Relaxed structures: RbLiZnO2

In RbLiZnO2, every O atom was replaced by S or Se. Each began in the structure of RbLiZnO2, and the atoms and the lattice relaxed within its symmetry.

RbLiZnO2 (I-4m2), relaxed in r2SCAN (VASP):
{"group": "I-4m2", "cell": {"a": 3.494, "c": 11.505}, "sites": [["Li", "2c", 0, 0.5, 0.25], ["O", "4e", 0, 0, 0.3324], ["Rb", "2a", 0, 0, 0], ["Zn", "2d", 0, 0.5, 0.75]]}

RbLiZnO2 (I-4m2), relaxed in PBEsol (VASP):
{"group": "I-4m2", "cell": {"a": 3.486, "c": 11.432}, "sites": [["Li", "2c", 0, 0.5, 0.25], ["O", "4e", 0, 0, 0.334], ["Rb", "2a", 0, 0, 0], ["Zn", "2d", 0, 0.5, 0.75]]}

RbLiZnO2 (I-4m2), relaxed in PBEsol+D3 (GPAW):
{"group": "I-4m2", "cell": {"a": 3.469, "c": 11.247}, "sites": [["Li", "2c", 0, 0.5, 0.25], ["O", "4e", 0, 0, 0.3352], ["Rb", "2a", 0, 0, 0], ["Zn", "2d", 0, 0.5, 0.75]]}

RbLiZnS2 (I-4m2), relaxed in r2SCAN (VASP):
{"group": "I-4m2", "cell": {"a": 3.986, "c": 13.585}, "sites": [["Li", "2c", 0, 0.5, 0.25], ["Rb", "2a", 0, 0, 0], ["S", "4e", 0, 0, 0.3473], ["Zn", "2d", 0, 0.5, 0.75]]}

RbLiZnS2 (I-4m2), relaxed in PBEsol+D3 (GPAW):
{"group": "I-4m2", "cell": {"a": 3.925, "c": 13.371}, "sites": [["Li", "2c", 0, 0.5, 0.25], ["Rb", "2a", 0, 0, 0], ["S", "4e", 0, 0, 0.3496], ["Zn", "2d", 0, 0.5, 0.75]]}

RbLiZnSe2 (I-4m2), relaxed in PBEsol+D3 (GPAW):
{"group": "I-4m2", "cell": {"a": 4.087, "c": 13.872}, "sites": [["Li", "2c", 0, 0.5, 0.25], ["Rb", "2a", 0, 0, 0], ["Se", "4e", 0, 0, 0.3533], ["Zn", "2d", 0, 0.5, 0.75]]}
